Relaxed structures: Cmc21 Sr2Nb2O7(010) on F-43m BeTe(110)

1 cell of Sr2Nb2O7(010) on 1 of BeTe(110), with [100] along [1-10]; the film is strained by +0.8% and −1.2% in the plane and +0.3% along its normal. The learned potential PET-MAD placed the film on the substrate, for up to three pairs of terminations. DFT then relaxed up to 6 Å on each side of the interface, with the rest of the substrate held and the rest of the film rigid, and the same atoms of each slab alone.

The interface (10 Be, 8 Nb, 28 O, 8 Sr and 10 Te atoms), relaxed in r2SCAN+rVV10:
64
Lattice="3.9915 0 0 0 5.6448 0 0 0 60.48" pbc="T T F"
Te 0.005 1.301 7.908
Be 2.001 2.413 8.549
Be 0.002 0.013 9.989
Te 1.998 4.237 10.072
Te 0.002 1.399 12.036
Be 1.998 2.812 12.062
Be 0 0 14.032
Te 1.996 4.234 14.032
Te 0 1.411 16.028
Be 1.996 2.822 16.028
Be 0 0 18.024
Te 1.996 4.234 18.024
Te 0 1.411 20.02
Be 1.996 2.822 20.02
Be 3.99 0.003 22.04
Te 1.994 4.24 21.97
Be 1.992 2.81 23.916
Te 3.988 1.405 24.065
Te 1.99 4.203 25.853
Be 3.986 5.553 26.156
O 3.985 0.469 27.666
Sr 1.988 1.953 28.187
O 3.983 3.364 28.56
Nb 3.98 4.99 29.264
O 1.989 5.268 29.513
O 3.985 1.279 30.554
O 3.985 4.184 31.152
Nb 3.984 2.405 32.009
O 1.989 2.528 32.236
Sr 1.988 5.261 32.196
O 3.987 0.974 33.345
O 3.983 3.791 33.783
Sr 1.987 2.415 34.949
O 1.988 5.354 34.875
Nb 3.982 5.212 35.119
O 3.983 1.323 36.022
O 3.984 4.103 36.567
O 1.988 2.424 37.61
Nb 3.983 2.217 37.896
O 3.984 0.712 38.906
Sr 1.988 4.827 39.084
O 3.985 3.413 39.322
O 1.989 0.595 41.165
Sr 3.984 2.011 41.404
O 1.988 3.54 41.576
Nb 1.988 5.044 42.589
O 3.984 5.244 42.876
O 1.986 1.274 43.923
O 1.989 4.144 44.464
Nb 1.988 2.389 45.368
Sr 3.984 5.239 45.534
O 3.985 2.529 45.61
O 1.991 0.974 46.708
O 1.988 3.791 47.146
O 3.986 5.351 48.249
Sr 3.988 2.432 48.331
Nb 2 5.241 48.473
O 1.988 1.325 49.376
O 1.989 4.127 49.936
O 3.986 2.35 50.971
Nb 1.995 2.165 51.334
Sr 3.988 4.802 51.934
O 1.993 0.603 52.233
O 1.991 3.452 52.617

The strained slab of Cmc21 Sr2Nb2O7(010) alone (8 Nb, 28 O and 8 Sr atoms), relaxed in r2SCAN+rVV10:
44
Lattice="3.9915 0 0 0 5.6448 0 0 0 38.4" pbc="T T F"
O 3.977 0.646 6.827
O 3.978 3.452 7.218
Sr 1.982 2.003 7.492
Nb 3.978 5.015 8.117
O 1.981 5.192 8.481
O 3.976 1.291 9.521
O 3.976 4.139 10.069
Nb 3.978 2.423 10.979
Sr 1.982 5.26 11.114
O 1.98 2.525 11.196
O 3.977 0.967 12.3
O 3.974 3.783 12.739
O 1.979 5.347 13.83
Sr 1.978 2.408 13.905
Nb 3.972 5.205 14.075
O 3.973 1.316 14.977
O 3.974 4.096 15.523
O 1.979 2.417 16.566
Nb 3.974 2.21 16.852
O 3.974 0.705 17.861
Sr 1.979 4.82 18.04
O 3.975 3.406 18.278
O 1.98 0.588 20.12
Sr 3.975 2.004 20.36
O 1.978 3.533 20.531
Nb 1.978 5.037 21.545
O 3.974 5.237 21.831
O 1.976 1.267 22.879
O 1.979 4.136 23.42
Nb 1.978 2.382 24.323
Sr 3.974 5.232 24.49
O 3.975 2.522 24.565
O 1.982 0.967 25.663
O 1.978 3.783 26.101
O 3.976 5.344 27.204
Sr 3.978 2.425 27.286
Nb 1.99 5.234 27.428
O 1.978 1.317 28.331
O 1.98 4.12 28.892
O 3.976 2.343 29.926
Nb 1.985 2.158 30.29
Sr 3.978 4.795 30.889
O 1.983 0.596 31.188
O 1.982 3.445 31.572
